Relaxed surfaces of ScSnNi2 (Fm-3m)

Miller indices refer to the conventional cell with roughly a = 6.2 Å. A slab's termination, or an adsorbate's site, needn't be the most stable one. Unless it was free, the lattice is the bulk crystal's, which may come from another functional.

A (110) slab (8 Ni, 4 Sc and 4 Sn atoms), relaxed in r2SCAN:
16
Lattice="4.391 0 0 0 6.2099 0 0 0 21.4866" pbc="T T F"
Sc 0 0 7.34
Sn 0 3.105 7.348
Ni 2.196 1.689 7.649
Ni 2.196 4.521 7.649
Ni 0 1.467 9.481
Ni 0 4.743 9.481
Sn 2.196 0 9.65
Sc 2.196 3.105 9.724
Sc 0 0 11.762
Sn 0 3.105 11.836
Ni 2.196 1.638 12.006
Ni 2.196 4.572 12.006
Ni 0 1.416 13.837
Ni 0 4.794 13.837
Sn 2.196 0 14.139
Sc 2.196 3.105 14.147

A (110) slab with H added as an adsorbate (1 H, 16 Ni, 8 Sc and 8 Sn atoms), relaxed in r2SCAN with the first 16 atoms held:
33
Lattice="4.391 6.2099 0 -4.391 6.2099 0 0 0 21.4866" pbc="T T F"
Sc 0 0 6.09
Sn 0 3.105 6.098
Sc 0 6.21 6.09
Sn 0 9.315 6.098
Ni -2.196 4.521 6.399
Ni 2.196 4.521 6.399
Ni -2.196 7.899 6.399
Ni 2.196 7.899 6.399
Ni 0 1.467 8.231
Ni 0 4.743 8.231
Ni 0 7.677 8.231
Ni 0 10.952 8.231
Sn -2.196 6.21 8.4
Sn 2.196 6.21 8.4
Sc -2.196 3.105 8.474
Sc 2.196 3.105 8.474
Sc 0 0.016 10.534
Sn 0 3.105 10.493
Sc 0 6.193 10.534
Sn 0 9.314 10.606
Ni -2.191 4.55 10.787
Ni 2.191 4.55 10.787
Ni -2.2 7.868 10.786
Ni 2.2 7.868 10.786
Ni 0 1.569 12.632
Ni 0 4.64 12.632
Ni 0 7.579 12.596
Ni 0 11.05 12.596
Sn -2.196 6.21 12.878
Sn 2.196 6.21 12.878
Sc -2.15 9.314 12.924
Sc 2.15 9.314 12.924
H 0 3.104 13.487
